Relaxed structures from a DFT study of an adlayer of (CH3)3CN on W(110)

They can include metastable forms and reference structures, such as a clean host or a free molecule. Learned potentials proposed many of the starting structures, and made any amorphous part.

A slab (C36H81N9W100), relaxed in rev-vdW-DF2 with the first 50 atoms held:
226
Lattice="13.7347 0 0 -4.5782 12.9492 0 0 0 25" pbc="T T F"
W 0 0 6
W 2.747 0 6
W 5.494 0 6
W 8.241 0 6
W 10.988 0 6
W -0.916 2.59 6
W 1.831 2.59 6
W 4.578 2.59 6
W 7.325 2.59 6
W 10.072 2.59 6
W -1.831 5.18 6
W 0.916 5.18 6
W 3.663 5.18 6
W 6.41 5.18 6
W 9.156 5.18 6
W -2.747 7.769 6
W 0 7.769 6
W 2.747 7.769 6
W 5.494 7.769 6
W 8.241 7.769 6
W -3.663 10.359 6
W -0.916 10.359 6
W 1.831 10.359 6
W 4.578 10.359 6
W 7.325 10.359 6
W 0.916 1.295 8.243
W 3.663 1.295 8.243
W 6.41 1.295 8.243
W 9.157 1.295 8.243
W 11.903 1.295 8.243
W 0 3.885 8.243
W 2.747 3.885 8.243
W 5.494 3.885 8.243
W 8.241 3.885 8.243
W 10.988 3.885 8.243
W -0.916 6.475 8.243
W 1.831 6.475 8.243
W 4.578 6.475 8.243
W 7.325 6.475 8.243
W 10.072 6.475 8.243
W -1.831 9.064 8.243
W 0.916 9.064 8.243
W 3.663 9.064 8.243
W 6.409 9.064 8.243
W 9.157 9.064 8.243
W -2.747 11.654 8.243
W 0 11.654 8.243
W 2.747 11.654 8.243
W 5.494 11.654 8.243
W 8.241 11.654 8.243
W 5.478 7.762 10.437
W 8.255 0.017 10.473
W 10.957 0.017 10.487
W 1.828 2.593 10.491
W 4.584 2.593 10.484
W 7.365 2.571 10.489
W 10.064 2.58 10.509
W 12.822 2.574 10.483
W -1.825 5.183 10.513
W 0.877 5.198 10.467
W 3.654 5.175 10.481
W 6.441 5.177 10.458
W 9.171 5.173 10.514
W -2.711 7.742 10.501
W -0.01 7.753 10.48
W 2.733 7.774 10.498
W 8.257 7.775 10.499
W -3.655 10.358 10.502
W -0.94 10.366 10.496
W 1.83 10.359 10.496
W 4.583 10.38 10.468
W 7.321 10.367 10.475
W -4.559 12.927 10.479
W -1.832 12.934 10.462
W 0.91 12.946 10.483
W 0.977 1.178 12.642
W 6.511 1.277 12.607
W 0.041 3.92 12.645
W 2.741 3.908 12.644
W 5.504 3.861 12.635
W 4.611 6.479 12.599
W 7.287 6.534 12.612
W -1.856 9.056 12.638
W 6.394 9.071 12.629
W -0.129 11.695 12.649
W 2.752 11.673 12.644
W 3.645 1.274 12.663
W 11.861 1.274 12.678
W 10.987 3.874 12.656
W 1.824 6.474 12.68
W 10.114 6.471 12.743
W 3.718 9.04 12.692
W 0.821 9.06 12.668
W 9.249 9.083 12.651
W 8.292 11.65 12.671
W 5.469 11.689 12.666
W 8.238 3.878 12.764
W -0.853 6.46 13.39
W 9.13 1.268 13.486
W -2.763 11.722 13.553
N -0.353 2.07 13.839
N 1.278 10.787 13.846
N 6.88 10.601 13.899
N 4.118 2.995 13.956
N 8.535 5.606 13.957
N 3.215 7.473 13.986
H 0.265 4.571 14.674
H 11.72 3.966 14.814
H 5.26 5.907 14.758
H 4.556 0.612 14.912
H 6.176 1.439 14.917
H 3.069 4.972 14.915
H 8.276 8.8 14.891
H 1.549 3.315 14.983
H 1.178 8.294 15.001
H 3.396 9.597 15.011
H 11.195 2.237 15.124
H 5.478 7.639 15.079
C -0.424 2.572 15.221
H 10.868 6.225 15.246
N -0.754 6.356 15.215
H 9.776 7.623 15.188
H -0.325 9.238 15.153
H 3.352 11.368 15.176
N 9.062 1.253 15.305
C 0.572 3.69 15.288
H 6.209 3.987 15.317
H 9.344 10.194 15.332
C 1.434 10.458 15.276
C 5.166 1.39 15.399
C 4.461 2.716 15.384
C 11.894 3.033 15.409
C 8.767 5.725 15.427
H 1.637 5.928 15.383
C 4.954 6.746 15.425
C 3.491 7.014 15.407
C 7.175 10.548 15.362
N -2.872 11.852 15.364
H 8.312 12.357 15.353
H 6.546 12.608 15.376
C 0.712 9.155 15.512
C 2.909 10.429 15.547
H 9.881 3.876 15.561
C 2.697 5.746 15.599
C 8.411 9.674 15.566
C 9.937 6.639 15.651
H 7.253 7.226 15.715
H 8.154 3.704 15.764
H 5.086 10.18 15.77
H -0.171 11.764 15.812
C 7.364 11.992 15.777
H 0.754 0.911 15.925
H 2.562 1.836 15.931
C 5.391 3.739 16.012
C 9.006 4.352 15.996
H 6.155 8.816 16.149
C 7.617 6.323 16.205
H -1.947 8.151 16.237
C 6.059 9.902 16.168
C 0.831 11.51 16.172
H 1.469 12.392 16.163
C -0.049 1.563 16.287
C 3.268 2.576 16.317
H 0.65 4.118 16.292
H 4.847 4.637 16.293
H 6.82 5.595 16.323
H 5.325 1.09 16.438
H 11.686 3.29 16.436
H 5.274 6.505 16.44
H 2.762 3.522 16.486
H -1.313 10.195 16.495
H 4.935 11.965 16.505
H 12.835 0.948 16.56
H 2.792 5.38 16.628
H 0.667 8.917 16.578
H 8.467 9.254 16.583
H 3.125 10.337 16.614
C -0.825 6.379 16.72
H 10.063 6.803 16.725
C 3.333 7.881 16.691
C 9.024 1.113 16.792
H 2.397 8.409 16.826
H 4.15 8.596 16.79
H -2.957 9.618 16.817
C -2.769 11.734 16.846
H 3.573 0.101 16.892
H 5.827 3.322 16.929
H 7.387 12.098 16.866
H 6.886 1.447 17.021
H 11.162 5.026 17.011
H 9.119 4.416 17.09
C -1.508 7.693 17.119
C -2.203 10.356 17.097
H 3.297 12.259 17.124
H 11.186 1.22 17.215
H 0.287 2.094 17.193
H 7.968 6.597 17.213
H 1.212 7.103 17.153
H 6.125 10.213 17.223
H 0.763 11.141 17.208
C 4.339 12.581 17.17
H 3.639 2.237 17.294
C -1.595 5.239 17.436
C 7.814 1.764 17.489
H 10.314 2.749 17.514
H 7.852 2.853 17.52
H -1.001 4.321 17.492
C 0.501 6.372 17.515
H 3.437 7.175 17.529
H 8.983 10.972 17.493
C -1.859 12.784 17.508
C 10.248 1.66 17.556
H 0.984 5.39 17.557
H -0.79 8.389 17.555
H 2.16 0.744 17.749
C -4.04 11.761 17.737
H 9.19 12.726 17.764
H -2.291 7.545 17.875
H -1.959 10.218 18.162
H 4.688 12.425 18.204
H 7.798 1.404 18.531
H -1.748 5.57 18.474
H -1.482 12.37 18.457
H 10.118 1.387 18.614
H 0.244 6.639 18.552
H -3.682 11.562 18.76

A slab (C36H81N9W100), relaxed in rev-vdW-DF2 with the first 50 atoms held:
226
Lattice="13.7347 0 0 -4.5782 12.9492 0 0 0 25" pbc="T T F"
W 0 0 6
W 2.747 0 6
W 5.494 0 6
W 8.241 0 6
W 10.988 0 6
W -0.916 2.59 6
W 1.831 2.59 6
W 4.578 2.59 6
W 7.325 2.59 6
W 10.072 2.59 6
W -1.831 5.18 6
W 0.916 5.18 6
W 3.663 5.18 6
W 6.41 5.18 6
W 9.156 5.18 6
W -2.747 7.769 6
W 0 7.769 6
W 2.747 7.769 6
W 5.494 7.769 6
W 8.241 7.769 6
W -3.663 10.359 6
W -0.916 10.359 6
W 1.831 10.359 6
W 4.578 10.359 6
W 7.325 10.359 6
W 0.916 1.295 8.243
W 3.663 1.295 8.243
W 6.41 1.295 8.243
W 9.157 1.295 8.243
W 11.903 1.295 8.243
W 0 3.885 8.243
W 2.747 3.885 8.243
W 5.494 3.885 8.243
W 8.241 3.885 8.243
W 10.988 3.885 8.243
W -0.916 6.475 8.243
W 1.831 6.475 8.243
W 4.578 6.475 8.243
W 7.325 6.475 8.243
W 10.072 6.475 8.243
W -1.831 9.064 8.243
W 0.916 9.064 8.243
W 3.663 9.064 8.243
W 6.409 9.064 8.243
W 9.157 9.064 8.243
W -2.747 11.654 8.243
W 0 11.654 8.243
W 2.747 11.654 8.243
W 5.494 11.654 8.243
W 8.241 11.654 8.243
W 0.907 5.236 10.426
W 5.49 7.758 10.44
W 2.724 0.006 10.49
W 5.477 0.003 10.493
W 8.258 0.019 10.472
W 1.809 2.604 10.5
W 4.571 2.589 10.502
W 7.362 2.564 10.499
W 10.072 2.567 10.531
W 12.817 2.593 10.456
W -1.823 5.177 10.504
W 3.663 5.176 10.47
W 6.453 5.159 10.456
W 9.17 5.155 10.515
W -2.71 7.74 10.522
W -0.013 7.766 10.471
W 2.742 7.786 10.508
W 8.263 7.767 10.479
W -3.66 10.368 10.499
W -0.949 10.379 10.496
W 1.832 10.362 10.487
W 4.579 10.37 10.479
W 7.324 10.352 10.48
W -4.568 12.942 10.497
W 6.382 12.93 10.472
W 0.762 1.299 12.649
W 6.512 1.266 12.635
W 5.463 3.842 12.645
W 2.69 3.92 12.634
W 0.077 4.081 12.601
W 4.638 6.46 12.577
W 7.289 6.456 12.645
W 6.389 9.03 12.618
W 0.837 9.077 12.637
W 9.229 9.06 12.64
W 2.776 11.697 12.62
W 11.727 1.134 12.679
W 3.573 1.257 12.683
W 11.01 3.785 12.658
W 10.146 6.448 12.663
W 1.817 6.532 12.707
W -1.857 9.117 12.652
W 5.471 11.642 12.713
W 8.255 11.639 12.698
W -0.101 11.678 12.658
W 8.274 3.807 12.814
W 3.714 9.009 12.75
W -0.889 6.566 13.369
W -2.819 11.703 13.52
W 9.065 1.137 13.694
N -0.855 2.616 13.673
N 1.373 10.742 13.825
N 6.962 10.529 13.92
N 4.06 3.138 13.976
N 3.363 7.306 14.006
N 7.846 5.256 14.185
H 3.846 0.5 14.562
H 9.51 7.133 14.554
H 6.08 1.439 14.727
H 8.311 8.524 14.719
H 10.478 5.584 14.823
H 2.58 4.846 14.921
H 4.885 5.128 14.94
H 3.319 9.394 14.979
H 2.401 1.469 15.127
H 5.622 6.727 15.102
H 11.974 0.788 15.182
C -0.836 2.678 15.165
H 10.773 2.861 15.159
C 9.723 6.264 15.241
N -0.946 6.521 15.187
H 9.373 9.943 15.176
H 3.655 11.15 15.16
H 0.019 0.701 15.283
C 3.46 1.27 15.306
C 4.276 2.526 15.325
H 1.3 3.001 15.316
H 6.359 3.119 15.314
H 11.696 4.426 15.253
H 1.411 6.147 15.272
H 0.953 8.582 15.32
H 5.844 8.553 15.302
C 1.58 10.64 15.275
C 3.489 6.741 15.411
C 8.475 9.364 15.43
C 7.216 10.217 15.36
N -2.825 11.762 15.351
N 8.949 1.012 15.509
C 5.747 2.222 15.454
H 0.31 4.479 15.458
C 8.431 5.54 15.534
C 4.843 6.071 15.501
H -0.36 9.74 15.465
C 3.028 10.32 15.516
C 12.869 1.261 15.622
C 11.641 3.383 15.585
C 2.384 5.719 15.56
H 0.342 12.352 15.611
H 2.094 12.686 15.602
C 0.368 3.415 15.719
H 9.112 3.467 15.702
C 0.673 9.545 15.78
H 6.555 12.193 15.778
H -2.146 8.537 15.901
C 6.054 9.434 15.926
H 5.159 10.051 15.92
C 1.317 11.982 15.923
H 8.32 11.964 15.885
H 7.201 7.303 16.032
H 10.162 6.763 16.1
C 7.35 11.519 16.113
H 3.543 0.707 16.234
C 8.621 4.243 16.293
H 5.961 1.781 16.426
H 8.626 8.904 16.412
H 5.087 5.862 16.548
C 7.635 6.428 16.505
C 3.865 3.242 16.633
H 7.625 3.873 16.558
H 2.308 5.367 16.593
C -1.093 6.746 16.647
C 3.422 7.656 16.649
H 3.219 10.149 16.578
H 12.8 1.199 16.711
H 2.791 3.43 16.683
H 11.531 3.376 16.667
H 2.524 8.264 16.709
H 4.293 8.302 16.741
H 0.384 3.327 16.82
H 4.41 4.165 16.832
H -0.831 10.83 16.843
H 5.025 11.696 16.754
H 1.54 1.088 16.947
H 0.979 7.447 16.925
C -1.877 8.067 16.858
H 0.723 9.456 16.875
C -2.778 11.815 16.855
C 8.952 0.829 16.998
H 6.852 5.859 17.015
H 6.266 9.119 16.961
H 1.331 11.894 17.02
H 11.101 1.146 17.199
H 9.164 4.414 17.235
H 10.921 5.39 17.159
H -3.3 9.725 17.249
H 7.251 11.383 17.201
H 8.333 6.773 17.285
H 4.107 2.538 17.447
C 0.241 6.833 17.42
H 10.935 7.88 17.426
H -1.295 8.785 17.446
H 9.058 10.827 17.378
C -1.355 11.592 17.408
C 4.416 12.296 17.421
H -0.747 12.501 17.424
C 1.302 0.184 17.51
C -1.817 5.663 17.501
H 3.422 6.987 17.524
H 3.41 11.875 17.461
H 6.831 0.817 17.608
C 10.175 1.498 17.648
H 10.12 2.586 17.577
H -1.21 4.757 17.593
H 0.666 5.836 17.582
C -3.612 10.719 17.552
H 0.223 0.153 17.686
H 7.569 2.449 17.652
C 7.747 1.383 17.8
H 0.037 7.268 18.411
H 4.842 12.219 18.433
H 1.78 0.267 18.499
H -1.914 6.09 18.511
H -1.428 11.26 18.455
H -3.449 10.816 18.636
H 10.192 1.237 18.717
H 7.985 1.234 18.865

A slab (C36H81N9W100), relaxed in rev-vdW-DF2 with the first 50 atoms held:
226
Lattice="13.7347 0 0 -4.5782 12.9492 0 0 0 25" pbc="T T F"
W 0 0 6
W 2.747 0 6
W 5.494 0 6
W 8.241 0 6
W 10.988 0 6
W -0.916 2.59 6
W 1.831 2.59 6
W 4.578 2.59 6
W 7.325 2.59 6
W 10.072 2.59 6
W -1.831 5.18 6
W 0.916 5.18 6
W 3.663 5.18 6
W 6.41 5.18 6
W 9.156 5.18 6
W -2.747 7.769 6
W 0 7.769 6
W 2.747 7.769 6
W 5.494 7.769 6
W 8.241 7.769 6
W -3.663 10.359 6
W -0.916 10.359 6
W 1.831 10.359 6
W 4.578 10.359 6
W 7.325 10.359 6
W 0.916 1.295 8.243
W 3.663 1.295 8.243
W 6.41 1.295 8.243
W 9.157 1.295 8.243
W 11.903 1.295 8.243
W 0 3.885 8.243
W 2.747 3.885 8.243
W 5.494 3.885 8.243
W 8.241 3.885 8.243
W 10.988 3.885 8.243
W -0.916 6.475 8.243
W 1.831 6.475 8.243
W 4.578 6.475 8.243
W 7.325 6.475 8.243
W 10.072 6.475 8.243
W -1.831 9.064 8.243
W 0.916 9.064 8.243
W 3.663 9.064 8.243
W 6.409 9.064 8.243
W 9.157 9.064 8.243
W -2.747 11.654 8.243
W 0 11.654 8.243
W 2.747 11.654 8.243
W 5.494 11.654 8.243
W 8.241 11.654 8.243
W 5.478 7.763 10.438
W 8.254 0.017 10.473
W 10.957 0.017 10.487
W 1.828 2.593 10.491
W 4.584 2.593 10.484
W 7.365 2.572 10.489
W 10.063 2.581 10.509
W 12.822 2.575 10.482
W -1.825 5.183 10.513
W 0.878 5.199 10.467
W 3.655 5.175 10.482
W 6.441 5.178 10.458
W 9.171 5.173 10.514
W -2.711 7.743 10.5
W -0.01 7.754 10.481
W 2.733 7.774 10.498
W 8.257 7.776 10.498
W -3.656 10.358 10.502
W -0.94 10.366 10.496
W 1.83 10.359 10.497
W 4.583 10.38 10.468
W 7.321 10.367 10.476
W -4.559 12.927 10.479
W -1.831 12.934 10.461
W 0.91 12.946 10.483
W 0.977 1.178 12.641
W 6.511 1.278 12.607
W 0.041 3.92 12.644
W 2.741 3.908 12.643
W 5.505 3.862 12.636
W 4.612 6.48 12.599
W 7.289 6.534 12.612
W -1.856 9.057 12.637
W 6.395 9.072 12.629
W -0.13 11.695 12.648
W 2.752 11.672 12.644
W 3.645 1.274 12.663
W 11.86 1.274 12.678
W 10.988 3.875 12.658
W 1.824 6.473 12.679
W 10.115 6.472 12.741
W 3.719 9.041 12.691
W 0.821 9.06 12.668
W 9.249 9.083 12.65
W 5.468 11.691 12.666
W 8.291 11.65 12.671
W 8.238 3.878 12.763
W -0.853 6.46 13.39
W 9.129 1.269 13.487
W -2.764 11.721 13.552
N -0.352 2.069 13.838
N 1.275 10.789 13.845
N 6.876 10.604 13.9
N 4.118 2.993 13.955
N 8.542 5.607 13.956
N 3.212 7.476 13.986
H 0.264 4.571 14.672
H 11.723 3.966 14.816
H 5.263 5.918 14.758
H 4.554 0.611 14.914
H 6.175 1.436 14.916
H 3.073 4.976 14.913
H 8.268 8.802 14.895
H 1.551 3.316 14.981
H 1.175 8.295 14.995
H 3.392 9.602 15.013
H 11.197 2.237 15.124
H 5.475 7.65 15.081
H -0.329 9.239 15.149
C -0.422 2.571 15.22
N -0.754 6.356 15.215
H 9.772 7.632 15.19
H 3.346 11.373 15.177
N 9.061 1.257 15.306
C 0.574 3.69 15.285
H 6.213 3.979 15.311
H 10.87 6.24 15.257
H 9.338 10.194 15.332
C 1.429 10.459 15.276
C 5.165 1.389 15.399
C 4.461 2.715 15.383
C 11.896 3.032 15.411
C 8.77 5.729 15.426
H 1.639 5.928 15.385
C 4.954 6.755 15.425
C 3.489 7.018 15.406
C 7.17 10.553 15.363
N -2.874 11.851 15.363
H 8.306 12.363 15.351
H 6.541 12.613 15.377
C 0.708 9.155 15.508
C 2.904 10.433 15.548
H 9.891 3.885 15.562
C 2.699 5.748 15.599
C 8.404 9.676 15.569
C 9.934 6.65 15.657
H 7.252 7.226 15.711
H 8.164 3.705 15.761
H 5.081 10.183 15.766
H -0.179 11.761 15.811
C 7.359 11.996 15.777
H 0.754 0.908 15.925
H 2.561 1.838 15.932
C 5.391 3.74 16.006
C 9.013 4.357 15.996
C 7.612 6.32 16.198
H -1.944 8.153 16.241
H 6.151 8.824 16.158
C 6.053 9.909 16.169
C 0.822 11.508 16.172
H 1.459 12.391 16.168
C -0.046 1.563 16.287
C 3.269 2.578 16.317
H 0.65 4.12 16.289
H 4.849 4.643 16.275
H 6.816 5.59 16.304
H 5.325 1.091 16.439
H 11.689 3.287 16.438
H 5.274 6.513 16.441
H 2.763 3.524 16.486
H -1.318 10.192 16.493
H 4.925 11.969 16.513
H 12.838 0.951 16.565
H 2.797 5.381 16.628
H 0.663 8.914 16.573
H 8.461 9.259 16.587
H 3.119 10.342 16.616
C -0.825 6.379 16.721
H 10.053 6.816 16.731
C 3.329 7.885 16.691
C 9.02 1.12 16.792
H 2.392 8.411 16.824
H 4.144 8.601 16.792
H -2.963 9.617 16.817
C -2.772 11.733 16.845
H 3.57 0.101 16.892
H 5.822 3.332 16.929
H 7.384 12.103 16.866
H 6.886 1.474 17.01
H 11.161 5.028 17.008
H 9.122 4.421 17.09
C -1.506 7.693 17.121
C -2.207 10.355 17.095
H 3.284 12.272 17.117
H 11.183 1.216 17.218
H 0.295 2.095 17.191
H 7.955 6.588 17.212
H 1.212 7.101 17.154
H 6.115 10.226 17.223
H 0.752 11.136 17.207
C 4.327 12.589 17.172
H 3.64 2.239 17.294
C -1.597 5.239 17.435
C 7.813 1.778 17.487
H 10.318 2.749 17.516
H 7.862 2.867 17.526
H -1.003 4.321 17.491
C 0.501 6.369 17.514
H 3.432 7.179 17.529
H 8.979 10.975 17.489
C -1.861 12.783 17.508
C 10.247 1.661 17.558
H 0.984 5.386 17.554
H -0.786 8.388 17.559
H 2.158 0.743 17.748
C -4.043 11.761 17.736
H 9.189 12.728 17.765
H -2.289 7.545 17.877
H -1.962 10.217 18.16
H 4.665 12.434 18.209
H 7.787 1.411 18.526
H -1.752 5.569 18.473
H -1.484 12.368 18.456
H 10.114 1.389 18.616
H 0.245 6.633 18.552
H -3.685 11.56 18.758

A slab (C36H81N9W100), relaxed in rev-vdW-DF2 with the first 50 atoms held:
226
Lattice="13.7347 0 0 -4.5782 12.9492 0 0 0 25" pbc="T T F"
W 0 0 6
W 2.747 0 6
W 5.494 0 6
W 8.241 0 6
W 10.988 0 6
W -0.916 2.59 6
W 1.831 2.59 6
W 4.578 2.59 6
W 7.325 2.59 6
W 10.072 2.59 6
W -1.831 5.18 6
W 0.916 5.18 6
W 3.663 5.18 6
W 6.41 5.18 6
W 9.156 5.18 6
W -2.747 7.769 6
W 0 7.769 6
W 2.747 7.769 6
W 5.494 7.769 6
W 8.241 7.769 6
W -3.663 10.359 6
W -0.916 10.359 6
W 1.831 10.359 6
W 4.578 10.359 6
W 7.325 10.359 6
W 0.916 1.295 8.243
W 3.663 1.295 8.243
W 6.41 1.295 8.243
W 9.157 1.295 8.243
W 11.903 1.295 8.243
W 0 3.885 8.243
W 2.747 3.885 8.243
W 5.494 3.885 8.243
W 8.241 3.885 8.243
W 10.988 3.885 8.243
W -0.916 6.475 8.243
W 1.831 6.475 8.243
W 4.578 6.475 8.243
W 7.325 6.475 8.243
W 10.072 6.475 8.243
W -1.831 9.064 8.243
W 0.916 9.064 8.243
W 3.663 9.064 8.243
W 6.409 9.064 8.243
W 9.157 9.064 8.243
W -2.747 11.654 8.243
W 0 11.654 8.243
W 2.747 11.654 8.243
W 5.494 11.654 8.243
W 8.241 11.654 8.243
W 5.478 7.763 10.438
W 8.254 0.018 10.473
W 10.957 0.017 10.487
W 1.828 2.593 10.491
W 4.584 2.593 10.484
W 7.365 2.572 10.489
W 10.063 2.581 10.509
W 12.822 2.575 10.482
W -1.825 5.183 10.513
W 0.877 5.199 10.467
W 3.654 5.175 10.482
W 6.441 5.178 10.458
W 9.17 5.173 10.514
W -2.711 7.742 10.5
W -0.01 7.753 10.481
W 2.733 7.774 10.498
W 8.257 7.776 10.498
W -3.655 10.358 10.502
W -0.94 10.366 10.496
W 1.83 10.359 10.496
W 4.583 10.38 10.467
W 7.322 10.367 10.475
W -4.559 12.927 10.479
W -1.832 12.934 10.461
W 0.91 12.946 10.483
W 0.977 1.178 12.641
W 6.511 1.278 12.607
W 0.041 3.92 12.645
W 2.74 3.908 12.643
W 5.504 3.862 12.636
W 4.611 6.48 12.599
W 7.288 6.534 12.612
W -1.856 9.056 12.638
W 6.395 9.072 12.629
W -0.129 11.695 12.648
W 2.752 11.672 12.644
W 3.645 1.274 12.663
W 11.859 1.274 12.678
W 10.988 3.874 12.658
W 1.823 6.473 12.68
W 10.114 6.471 12.742
W 3.718 9.04 12.691
W 0.821 9.059 12.668
W 9.249 9.083 12.65
W 8.291 11.649 12.671
W 5.468 11.69 12.666
W 8.238 3.878 12.764
W -0.854 6.46 13.392
W 9.129 1.268 13.487
W -2.764 11.722 13.553
N -0.353 2.067 13.838
N 1.276 10.787 13.845
N 6.876 10.604 13.9
N 4.117 2.995 13.956
N 8.54 5.608 13.956
N 3.211 7.476 13.987
H 0.26 4.57 14.668
H 11.719 3.963 14.815
H 5.257 5.913 14.76
H 4.553 0.614 14.912
H 6.173 1.44 14.919
H 3.066 4.976 14.913
H 8.271 8.802 14.891
H 1.548 3.317 14.981
H 1.174 8.295 15.002
H 3.394 9.6 15.012
H 11.195 2.234 15.124
H 5.474 7.645 15.081
C -0.424 2.57 15.219
N -0.756 6.355 15.217
H 9.772 7.628 15.195
H -0.329 9.24 15.153
H 3.348 11.371 15.177
N 9.059 1.254 15.305
C 0.57 3.69 15.283
H 6.208 3.983 15.315
H 10.867 6.235 15.26
H 9.34 10.194 15.332
C 1.43 10.459 15.276
C 5.163 1.391 15.399
C 4.458 2.717 15.384
C 11.894 3.03 15.409
C 8.767 5.727 15.426
H 1.634 5.932 15.385
C 4.951 6.752 15.426
C 3.487 7.018 15.407
C 7.171 10.551 15.363
N -2.874 11.853 15.364
H 8.307 12.361 15.353
H 6.542 12.612 15.377
C 0.708 9.157 15.513
C 2.906 10.432 15.548
H 9.885 3.881 15.559
C 2.694 5.749 15.599
C 8.406 9.676 15.567
C 9.933 6.645 15.66
H 7.252 7.226 15.71
H 8.158 3.703 15.753
H 5.082 10.182 15.767
H -0.175 11.766 15.81
C 7.36 11.995 15.777
H 0.752 0.907 15.923
H 2.558 1.838 15.931
C 5.388 3.741 16.009
C 9.007 4.352 15.993
C 7.61 6.319 16.197
H -1.948 8.152 16.242
H 6.151 8.82 16.152
C 6.055 9.906 16.168
C 0.827 11.512 16.17
H 1.466 12.395 16.16
C -0.046 1.563 16.287
C 3.265 2.579 16.317
H 0.645 4.123 16.286
H 4.846 4.642 16.285
H 6.813 5.592 16.303
H 5.32 1.091 16.439
H 11.688 3.287 16.436
H 5.271 6.511 16.442
H 2.758 3.525 16.485
H -1.315 10.196 16.495
H 4.931 11.968 16.511
H 12.837 0.953 16.567
H 2.791 5.382 16.628
H 0.663 8.92 16.579
H 8.463 9.256 16.584
H 3.121 10.341 16.615
C -0.828 6.378 16.723
H 10.051 6.809 16.735
C 3.328 7.884 16.692
C 9.019 1.117 16.792
H 2.391 8.412 16.826
H 4.144 8.6 16.793
H -2.96 9.619 16.812
C -2.772 11.734 16.846
H 3.57 0.102 16.892
H 5.82 3.328 16.93
H 7.383 12.101 16.866
H 6.881 1.441 17.025
H 11.16 5.025 17.007
H 9.113 4.412 17.088
C -1.509 7.693 17.122
C -2.206 10.356 17.095
H 3.293 12.263 17.128
H 11.181 1.223 17.217
H 0.297 2.095 17.19
H 7.952 6.587 17.211
H 1.209 7.102 17.159
H 6.119 10.219 17.223
H 0.759 11.144 17.207
C 4.335 12.585 17.174
H 3.635 2.24 17.294
C -1.599 5.238 17.436
C 7.808 1.768 17.487
H 10.311 2.753 17.512
H 7.84 2.858 17.508
H -1.004 4.32 17.493
C 0.498 6.369 17.517
H 3.431 7.178 17.53
H 8.979 10.974 17.491
C -1.861 12.784 17.509
C 10.243 1.664 17.557
H 0.982 5.387 17.557
H -0.79 8.389 17.558
C -4.043 11.761 17.736
H 2.158 0.743 17.75
H 9.188 12.727 17.765
H -2.292 7.545 17.879
H -1.964 10.216 18.16
H 4.682 12.432 18.208
H 7.798 1.417 18.532
H -1.756 5.568 18.474
H -1.484 12.368 18.456
H 10.112 1.394 18.615
H 0.241 6.632 18.555
H -3.685 11.561 18.759

A slab (W100), relaxed in rev-vdW-DF2 with the first 50 atoms held:
100
Lattice="13.7347 0 0 -4.5782 12.9492 0 0 0 25" pbc="T T F"
W 0 0 6
W 2.747 0 6
W 5.494 0 6
W 8.241 0 6
W 10.988 0 6
W -0.916 2.59 6
W 1.831 2.59 6
W 4.578 2.59 6
W 7.325 2.59 6
W 10.072 2.59 6
W -1.831 5.18 6
W 0.916 5.18 6
W 3.663 5.18 6
W 6.41 5.18 6
W 9.156 5.18 6
W -2.747 7.769 6
W 0 7.769 6
W 2.747 7.769 6
W 5.494 7.769 6
W 8.241 7.769 6
W -3.663 10.359 6
W -0.916 10.359 6
W 1.831 10.359 6
W 4.578 10.359 6
W 7.325 10.359 6
W 0.916 1.295 8.243
W 3.663 1.295 8.243
W 6.41 1.295 8.243
W 9.157 1.295 8.243
W 11.903 1.295 8.243
W 0 3.885 8.243
W 2.747 3.885 8.243
W 5.494 3.885 8.243
W 8.241 3.885 8.243
W 10.988 3.885 8.243
W -0.916 6.475 8.243
W 1.831 6.475 8.243
W 4.578 6.475 8.243
W 7.325 6.475 8.243
W 10.072 6.475 8.243
W -1.831 9.064 8.243
W 0.916 9.064 8.243
W 3.663 9.064 8.243
W 6.409 9.064 8.243
W 9.157 9.064 8.243
W -2.747 11.654 8.243
W 0 11.654 8.243
W 2.747 11.654 8.243
W 5.494 11.654 8.243
W 8.241 11.654 8.243
W 0.002 -0.001 10.489
W 8.242 -0.001 10.489
W -0.914 2.589 10.49
W 1.833 2.588 10.489
W 4.58 2.588 10.489
W 7.327 2.589 10.49
W 10.074 2.588 10.49
W -1.829 5.178 10.49
W 0.918 5.178 10.489
W 3.664 5.178 10.489
W 6.411 5.179 10.49
W 9.158 5.179 10.49
W -2.746 7.768 10.49
W 0.001 7.768 10.489
W 2.748 7.769 10.489
W 5.495 7.769 10.49
W 8.242 7.769 10.49
W -3.66 10.358 10.489
W -0.914 10.358 10.489
W 1.833 10.358 10.489
W 4.579 10.359 10.489
W 7.327 10.358 10.489
W -1.829 12.948 10.489
W 0.917 12.948 10.489
W 6.412 12.948 10.489
W 0.919 1.293 12.655
W 3.665 1.294 12.655
W 6.412 1.294 12.655
W 9.16 1.294 12.656
W 11.907 1.293 12.656
W 0.003 3.883 12.656
W 2.749 3.883 12.655
W 5.496 3.883 12.655
W 8.244 3.884 12.655
W 10.99 3.883 12.655
W -0.913 6.472 12.656
W 1.833 6.473 12.655
W 4.58 6.474 12.655
W 7.327 6.473 12.656
W 10.074 6.472 12.655
W -1.83 9.062 12.655
W 0.918 9.063 12.655
W 3.664 9.063 12.655
W 6.411 9.064 12.655
W 9.158 9.063 12.655
W -2.745 11.652 12.655
W 0.002 11.653 12.655
W 2.749 11.653 12.655
W 5.496 11.653 12.655
W 8.243 11.653 12.655
